Relaxed structures: amorphous Al80B20 oxynitride with 20% N

A learned potential made each cell by melting and quenching, and DFT then relaxed it at 0 K.

A cell of the glass, with its volume free (Al33B8N11O45), relaxed in r2SCAN+rVV10:
97
Lattice="10.2296 0 0 0 10.2296 0 0 0 10.2296" pbc="T T T"
O 7.356 3.766 0.037
O 6.399 8.126 0.089
Al 0.602 2.387 0.232
O 6.878 0.944 0.644
B 5.503 0.692 0.686
Al 0.375 9.148 0.664
O 8.496 8.555 1.15
Al 3.292 9.169 1.119
Al 8.714 3.875 1.197
O 0.68 7.472 1.26
Al 2.341 6.714 1.424
Al 9.218 6.918 1.503
N 5.045 9.897 1.538
Al 6.667 8.906 1.734
Al 8.584 0.766 1.857
O 1.187 2.573 1.898
O 2.042 5.143 1.903
O 0.04 0.084 1.991
O 8.627 2.473 2.168
O 8.913 5.293 2.192
O 2.694 0.055 2.349
O 3.224 7.8 2.478
Al 1.349 1.012 2.807
Al 4.315 0.605 3.044
Al 1.677 3.943 3.033
O 6.007 7.791 2.995
O 7.602 9.939 2.959
O 3.519 2.14 3.323
O 5.823 3.642 3.55
O 8.903 7.26 3.674
Al 4.339 7.878 3.809
O 6.025 1.341 3.912
B 5.896 4.945 3.908
O 4.788 5.757 3.908
Al 9.007 5.382 3.99
Al 7.127 7.199 4.142
O 0.199 4.407 4.218
B 6.289 2.615 4.386
O 4.367 9.636 4.398
O 1.078 1.276 4.478
B 3.417 2.679 4.578
N 2.717 3.929 4.64
N 7.153 5.439 4.567
Al 7.162 0.043 4.684
Al 9.214 8.277 5.227
Al 3.614 5.488 5.33
O 8.904 10.109 5.31
O 7.258 8.326 5.444
O 3.839 7.355 5.462
O 0.743 8.674 5.497
Al 0.399 0.242 5.635
N 6.916 2.878 5.646
O 3.912 2.072 5.69
Al 1.213 4.173 5.704
Al 4.452 0.457 5.891
O 1.901 5.81 6.006
Al 6.748 4.578 6.23
N 9.459 6.717 6.319
N 6.205 0.192 6.352
Al 1.011 7.211 6.541
O 4.966 4.983 6.589
Al 6.903 1.72 7.015
Al 3.66 8.246 6.952
N 0.615 3.227 7.117
O 3.357 9.991 7.123
Al 6.719 8.851 7.214
B 8.476 6.369 7.262
N 0.618 0.611 7.457
N 8.052 4.962 7.634
B 1.019 2.028 7.812
O 7.674 7.349 7.896
N 2.067 7.927 7.932
O 5.16 8.084 7.867
O 8.427 2.063 8.032
Al 9.396 3.678 8.093
Al 4.335 4.819 8.266
Al 1.934 9.792 8.349
O 2.935 5.764 8.537
O 7.694 9.743 8.476
Al 9.314 0.282 8.558
O 6.089 2.156 8.553
O 4.005 3.236 8.789
B 2.685 7.042 8.923
O 1.57 2.031 9.082
B 4.832 2.287 9.156
O 5.594 5.664 9.24
O 9.844 8.928 9.291
Al 7.312 5.311 9.355
Al 5.089 7.353 9.526
Al 8.125 8.185 9.556
Al 7.554 2.065 9.678
O 9.841 3.781 9.937
O 8.46 6.401 10.14
O 9.278 1.228 10.176
O 4.587 1.414 10.183
N 3.35 7.485 10.183
O 1.954 9.738 10.161

A cell of the glass, with its volume free (Al35B9N12O48), relaxed in r2SCAN+rVV10:
104
Lattice="10.5142 0 0 0 10.5142 0 0 0 10.5142" pbc="T T T"
O 1.485 4.869 0.211
N 9.287 6.222 0.22
O 5.726 0.649 0.369
Al 0.676 6.406 0.482
Al 9.53 2.375 0.574
B 8.445 7.418 0.614
N 6.998 6.961 0.857
N 9.137 8.624 0.929
O 3.421 3.32 0.959
Al 5.109 3.68 0.956
O 4.535 5.46 0.951
N 0.922 1.769 1.074
O 8.226 3.609 1.21
Al 8.085 5.333 1.347
Al 2.782 4.998 1.488
O 4.986 9.124 1.536
Al 4.997 0.357 1.909
O 1.854 6.569 1.878
Al 2.366 2.428 2.009
Al 6.19 8.058 2.193
O 9.019 1.643 2.252
O 5.831 3.274 2.518
Al 0.144 1.174 2.63
N 3.576 1.209 2.71
Al 7.569 2.674 2.683
Al 9.016 9.09 2.704
O 1.95 3.997 2.831
O 7.272 9.452 2.796
O 8.377 5.541 3.016
O 6.256 1.028 3.129
O 10.403 10.046 3.217
B 1.981 6.821 3.278
O 5.813 7.284 3.689
O 3.168 6.462 3.819
Al 4.895 2.178 3.917
O 0.872 7.273 3.9
B 6.818 10.438 3.864
B 2.817 0.798 3.985
N 1.392 1.612 4.093
B 8.629 4.857 4.158
O 8.676 8.07 4.192
O 8.141 3.497 4.264
O 2.426 9.899 4.305
Al 1.999 3.384 4.478
O 5.833 9.689 4.642
O 7.975 0.383 4.652
O 3.748 3.409 4.691
Al 0.751 10.403 4.761
Al 9.984 7.095 4.866
Al 6.951 8.159 4.918
O 3.87 0.991 5.049
Al 4.535 6.827 4.951
N 9.322 5.451 5.23
Al 4.101 9.775 5.197
O 6.006 2.52 5.295
B 8.552 10.196 5.687
O 1.356 4.312 5.866
Al 7.543 3.003 6.011
Al 4.909 3.724 6.03
O 6.199 7.05 6.009
N 3.853 8.215 5.976
O 4.239 5.405 6.116
N 9.934 10.249 6.065
O 7.699 9.252 6.345
O 10.486 7.923 6.401
Al 10.168 4.531 6.485
O 6.545 4.405 6.747
Al 2.622 5.25 6.744
O 9.194 3.082 6.836
B 2.849 8.091 6.903
B 10.007 9.127 6.989
O 2.142 6.841 7.135
Al 6.337 6.086 7.382
O 4.475 3.101 7.683
O 2.319 9.05 7.729
O 7.07 2.144 7.927
O 10.251 5.644 7.942
Al 0.607 7.268 7.998
Al 7.709 8.819 8.105
O 2.531 4.374 8.244
B 3.236 3.086 8.327
O 7.609 7.005 8.28
N 9.543 8.914 8.33
Al 6.148 3.746 8.532
Al 8.736 2.766 8.577
O 5.499 5.495 8.834
O 7.892 4.339 8.915
Al 8.787 5.806 8.984
O 6.544 9.829 9.015
N 2.46 2.215 9.057
O 10.194 3.224 9.535
Al 1.378 3.635 9.511
Al 2.444 8.887 9.495
Al 6.745 1.224 9.568
N 1.1 7.612 9.749
O 4.407 7.95 9.714
O 8.475 1.509 9.91
O 0.994 10.143 9.872
Al 10.271 8.986 10.01
O 5.904 2.989 10.086
Al 2.036 0.927 10.201
Al 5.077 9.56 10.19
O 3.406 10.241 10.179
Al 5.294 6.527 10.264

A cell of the glass, with its volume free (Al33B8N11O45), relaxed in r2SCAN+rVV10:
97
Lattice="10.0557 0 0 0 10.0557 0 0 0 10.0557" pbc="T T T"
O 8.264 0.335 0.11
B 9.683 3.158 0.095
B 8.681 6.186 0.097
N 0.845 3.022 0.627
O 5.135 4.797 0.721
O 6.08 8.774 0.673
Al 5.149 6.656 0.801
O 1.025 0.143 0.924
Al 1.317 5.007 1.048
O 1.656 6.866 1.01
Al 7.915 1.885 1.105
O 6.111 2.135 1.254
O 8.318 6.156 1.512
Al 4.616 1.208 1.553
O 3.056 1.842 1.945
Al 5.974 3.859 1.945
N 3.883 7.255 1.949
B 6.31 9.178 1.974
Al 0.969 1.542 2.14
B 2.458 7.333 2.063
B 8.65 4.875 2.185
O 9.137 1.67 2.349
O 9.996 4.888 2.379
N 7.695 3.905 2.497
O 6.011 6.482 2.45
O 2.324 4.791 2.589
O 5.342 10.054 2.632
N 7.401 8.926 2.819
Al 7.639 7.141 2.899
Al 2.99 3.249 3.028
B 4.712 6.836 3.021
O 1.828 7.842 3.131
O 4.799 3.415 3.257
O 1.025 0.468 3.658
Al 8.567 2.585 3.781
N 1.417 2.764 3.847
Al 0.826 4.539 3.917
Al 6.634 0.015 4.007
O 6.921 1.735 4.28
Al 1.623 9.054 4.298
O 8.357 6.605 4.354
N 4.52 6.747 4.401
B 0.897 1.589 4.625
O 9.24 4.02 4.65
Al 5.627 2.875 4.753
O 3.269 9.668 4.807
O 9.517 1.629 5.046
O 1.108 5.806 5.164
Al 4.34 8.354 5.172
O 6.415 4.381 5.283
O 5.94 9.162 5.371
Al 9.569 6.987 5.541
Al 5.2 5.646 5.66
Al 8.12 4.554 5.833
N 0.916 8.297 5.825
N 4.346 2.342 5.911
Al 3.201 0.899 6.05
O 1.506 1.373 5.994
Al 2.075 6.855 6.242
O 8.517 8.387 6.468
O 4.022 4.742 6.627
Al 6.836 8.289 6.621
O 6.32 6.595 6.7
O 3.688 7.594 6.664
Al 9.859 2.165 6.758
O 9.023 5.729 6.814
O 8.211 3.102 6.93
B 4.003 3.365 6.877
Al 9.957 9.178 7.098
O 3.888 0.039 7.47
O 9.44 0.716 7.724
O 0.7 3.491 7.737
O 1.542 6.375 7.837
Al 0.211 5.196 7.97
O 6.055 8.768 8.142
Al 4.172 8.339 8.203
N 3.743 2.962 8.279
Al 4.573 1.349 8.431
Al 7.251 2.926 8.385
O 6.131 4.316 8.404
Al 6.433 6.036 8.363
O 6.338 1.365 8.587
O 0.205 8.674 8.818
O 1.646 1.179 8.86
Al 1.935 2.98 9.021
O 4.827 6.588 9.055
Al 4.259 4.564 9.191
O 2.781 8.444 9.302
O 7.623 6.645 9.417
Al 1.266 7.31 9.376
Al 6.792 9.794 9.394
Al 9.988 0.304 9.466
O 2.55 4.625 9.735
N 9.939 5.729 9.711
N 8.418 3.023 9.782
Al 2.456 0.024 9.903
O 4.165 0.58 10.022

A cell of the glass, with its volume free (Al33B9N12O45), relaxed in r2SCAN+rVV10:
99
Lattice="10.1583 0 0 0 10.1583 0 0 0 10.1583" pbc="T T T"
B 7.298 8.185 0.063
O 7.474 9.587 0.068
N 1.812 5.24 0.186
O 1.365 7.767 0.244
O 6.316 1.888 0.481
Al 5.551 3.539 0.459
O 9.578 4.815 0.704
Al 4.89 8.852 0.738
B 0.74 4.434 0.847
O 4.463 5.859 0.803
Al 8.081 3.876 0.915
O 6.269 7.759 0.936
Al 0.126 1.799 1.028
Al 2.86 6.93 0.991
O 3.941 3.016 1.186
N 1.306 3.159 1.318
O 8.631 2.238 1.393
O 9.403 7.928 1.475
Al 6.04 6.14 1.742
N 6.541 4.345 1.878
O 3.553 8.477 1.916
Al 7.035 1.056 1.957
O 5.444 10.154 2.021
O 0.631 0.448 2.306
Al 2.943 2.986 2.637
Al 9.527 9.327 2.561
O 2.523 6.391 2.797
Al 9.41 6.868 2.919
Al 3.991 9.938 2.913
O 8.142 0.071 2.975
O 2.795 1.137 2.959
O 0.333 5.55 3.042
O 7.759 6.465 2.996
B 1.642 5.372 3.248
O 5.304 6.705 3.239
B 1.534 0.628 3.404
O 6.837 1.99 3.503
Al 6.13 3.571 3.47
O 4.415 3.397 3.702
Al 3.769 7.276 3.8
N 2.04 4.148 3.905
O 10.002 8.265 3.886
Al 6.673 6.417 4.324
O 3.778 9.016 4.394
Al 8.035 1.128 4.618
O 9.712 1.928 4.657
N 1.376 0.296 4.779
Al 0.406 3.639 4.794
O 6.491 4.696 4.845
Al 3.685 4.445 4.9
O 9.191 4.634 5.225
N 3.842 6.242 5.37
O 8.306 9.578 5.513
Al 0.078 9.018 5.599
B 0.557 1.33 5.695
N 6.696 7.591 5.694
B 7.931 8.261 5.845
Al 2.796 9.493 5.832
Al 7.714 4.004 5.951
N 7.404 2.233 6.084
O 1.16 2.673 6.116
O 1.599 8.145 6.102
O 1.145 5.288 6.253
O 9.142 7.58 6.277
O 3.698 3.63 6.441
Al 2.431 6.647 6.526
Al 5.169 7.089 6.524
Al 9.625 5.865 6.717
N 0.25 0.466 6.913
O 3.938 8.252 7.012
O 3.14 0.415 7.218
B 6.94 1.674 7.241
Al 2.036 3.899 7.16
O 8.109 5.107 7.305
O 5.707 1.839 7.927
Al 4.198 2.761 7.886
O 5.592 6.186 8.008
O 7.648 0.739 8.074
N 2.662 5.761 8.132
Al 1.63 1.065 8.161
Al 9.332 0.272 8.383
N 2.414 2.68 8.55
Al 3.671 9.207 8.466
O 0.236 6.153 8.567
Al 7.198 5.709 8.664
B 1.533 5.766 8.996
Al 4.249 5.904 9.135
O 10.041 8.893 9.103
O 4.5 4.006 9.181
O 2.117 9.767 9.268
Al 6.404 0.69 9.377
N 7.905 7.177 9.444
O 0.119 1.279 9.499
O 4.937 9.915 9.451
O 7.082 4.232 9.616
O 3.838 7.744 9.65
B 1.169 8.861 9.617
Al 9.648 7.246 9.917
Al 2.73 3.522 10.152

A cell of the glass, with its volume free (Al33B8N11O45), relaxed in r2SCAN+rVV10:
97
Lattice="10.0658 0 0 0 10.0658 0 0 0 10.0658" pbc="T T T"
N 6.448 0.741 0.247
O 7.432 4.297 0.184
Al 4.843 1.574 0.548
O 2.029 2.536 0.506
Al 3.254 6.605 0.52
O 7.147 7.636 0.79
O 4.845 3.252 0.885
O 9.358 6.75 0.912
B 8.554 7.84 0.906
Al 8.066 0.566 1.027
O 8.968 9.133 0.97
N 5.045 6.341 1.053
Al 5.877 4.583 1.207
O 3.677 0.597 1.546
Al 8.309 3.216 1.456
Al 0.307 5.435 1.545
O 2.883 8.114 1.531
Al 2.138 9.691 1.505
O 2.049 5.811 1.694
Al 1.356 2.404 2.149
Al 5.97 7.464 2.228
N 10.014 3.644 2.377
O 7.907 1.631 2.452
O 7.096 4.158 2.563
O 1.172 0.623 2.662
O 5.687 9.052 2.734
Al 2.279 7.127 2.908
Al 4.505 0.136 3.011
O 9.829 5.751 3.386
O 0.966 8.086 3.369
O 5.12 1.649 3.64
O 2.477 2.19 3.571
B 9.877 4.385 3.676
O 5.712 6.532 3.769
O 7.93 7.903 3.832
B 1.999 0.81 3.891
Al 6.857 1.518 3.882
B 4.486 5.699 4.018
O 3.123 9.883 4.05
N 4.757 4.362 4.131
Al 6.562 4.253 4.235
N 3.329 6.51 4.22
Al 9.697 7.473 4.206
Al 3.878 2.839 4.519
O 7.005 0.097 4.883
B 7.895 9.02 4.93
O 9.808 3.951 4.987
Al 6.906 6.962 4.978
O 9.267 9.37 4.999
O 6.946 2.757 5.152
O 1.479 0.641 5.283
O 7.43 5.358 5.309
B 3.174 6.698 5.609
O 2.381 3.425 5.7
O 9.526 6.835 5.875
Al 2.855 9.563 5.855
O 2.423 7.848 6.11
Al 10.061 0.3 6.181
N 7.257 8.244 6.193
O 4.244 2.264 6.265
Al 8.977 5.084 6.253
O 4.531 9.565 6.527
Al 0.843 3.308 6.584
Al 6.291 9.733 6.573
N 3.675 5.956 6.701
B 3.076 2.816 6.751
Al 6.629 2.768 6.945
O 9.812 1.891 6.956
Al 8.759 7.832 7.187
O 8.036 3.88 7.35
O 0.386 4.83 7.31
N 6.961 1.053 7.732
O 2.313 9.845 7.705
Al 2.664 7.007 7.799
N 9.48 9.508 7.787
N 2.259 2.795 7.97
O 5.661 3.799 7.98
Al 4.583 5.152 7.981
O 8.506 6.332 8.215
Al 8.805 1.233 8.326
Al 4.1 9.475 8.285
O 5.978 6.171 8.479
Al 7.235 4.892 8.58
O 5.952 9.11 8.622
Al 0.087 5.883 8.74
Al 0.93 9.026 8.704
N 1.199 7.275 8.774
B 6.451 0.374 8.975
O 3.872 7.831 9.031
O 4.059 0.96 9.118
Al 2.338 1.344 9.124
O 3.237 5.263 9.261
Al 2.062 3.931 9.465
Al 5.748 7.454 9.627
O 0.525 4.689 9.939
O 1.454 0.032 10.003
O 8.941 1.79 10.049

A cell of the glass, with its volume free (Al33B8N11O45), relaxed in r2SCAN+rVV10:
97
Lattice="10.228 0 0 0 10.228 0 0 0 10.228" pbc="T T T"
O 5.058 1.218 0.045
O 0.738 2.714 0.277
B 10.17 3.96 0.378
Al 6.939 1.665 0.52
Al 2.005 9.855 0.507
O 8.576 2.224 1.159
Al 2.973 6.939 1.244
N 7.356 5.528 1.346
Al 5.679 8.226 1.29
O 2.627 1.016 1.422
Al 8.37 7.024 1.396
O 1.806 8.324 1.531
O 4.69 6.698 1.68
Al 4.511 0.93 1.843
Al 1.641 2.438 1.807
N 10.197 4.489 1.76
O 6.279 1.44 2.129
B 0.48 5.758 2.086
O 7.238 8.191 2.239
B 0.562 8.302 2.192
O 1.943 5.836 2.288
N 10.061 7.038 2.346
N 4.603 9.337 2.335
Al 5.97 5.614 2.442
Al 9.134 3.151 2.612
O 2.653 3.592 2.58
O 0.024 9.447 2.598
O 0.311 2.034 2.952
B 2.139 4.649 3.194
B 4.047 8.681 3.347
O 4.316 1.792 3.393
O 5.617 4.206 3.517
Al 6.069 2.425 3.609
Al 0.207 0.478 3.793
O 7.934 2.836 3.841
O 6.127 6.613 3.993
Al 7.044 8.114 4.027
O 3.536 7.892 4.188
O 9.132 5.497 4.321
Al 9.957 7.045 4.343
O 1.824 0.306 4.416
O 1.679 4.824 4.431
Al 3.216 1.398 4.638
O 8.629 8.097 4.773
Al 5.494 5.265 4.946
O 9.122 0.516 4.953
O 6.262 1.759 5.297
O 6.61 9.283 5.294
N 1.099 7.754 5.387
Al 8.096 1.963 5.456
O 3.902 5.454 5.487
O 3.921 0.125 5.622
Al 2.865 6.929 5.644
O 2.949 2.683 5.769
Al 8.528 4.999 5.821
Al 2.215 9.462 5.944
Al 2.365 4.349 6.041
Al 8.347 9.405 6.015
Al 5.588 0.27 6.062
O 6.716 5.175 6.237
O 8.766 3.344 6.366
O 3.235 8.177 6.892
O 7.909 0.86 6.982
O 2.08 5.849 6.953
Al 0.636 6.829 6.973
O 1.555 0.364 7.116
N 9.433 5.751 7.21
Al 2.222 1.939 7.282
O 1.283 3.448 7.361
B 6.287 4.887 7.573
N 8.38 8.555 7.742
Al 9.823 3.802 7.833
O 5.308 4.021 7.768
O 5.598 10.102 7.806
B 8.362 1.196 8.23
O 3.676 1.829 8.306
O 9.471 1.997 8.418
Al 8.404 6.732 8.36
O 0.896 7.921 8.367
O 6.991 5.571 8.581
Al 2.698 7.887 8.563
Al 6.963 9.374 8.726
Al 4.274 0.254 8.937
Al 4.858 2.938 9.143
Al 9.781 8.817 9.071
N 7.886 0.594 9.466
N 9.348 4.379 9.564
N 3.226 9.234 9.625
B 3.26 5.144 9.722
N 2.871 6.397 9.718
O 6.49 3.197 9.919
O 6.157 8.442 9.914
O 3.665 3.97 9.978
O 8.952 7.471 9.992
Al 9.62 1.449 10.141
Al 7.581 4.579 10.077
O 0.321 10.113 10.098
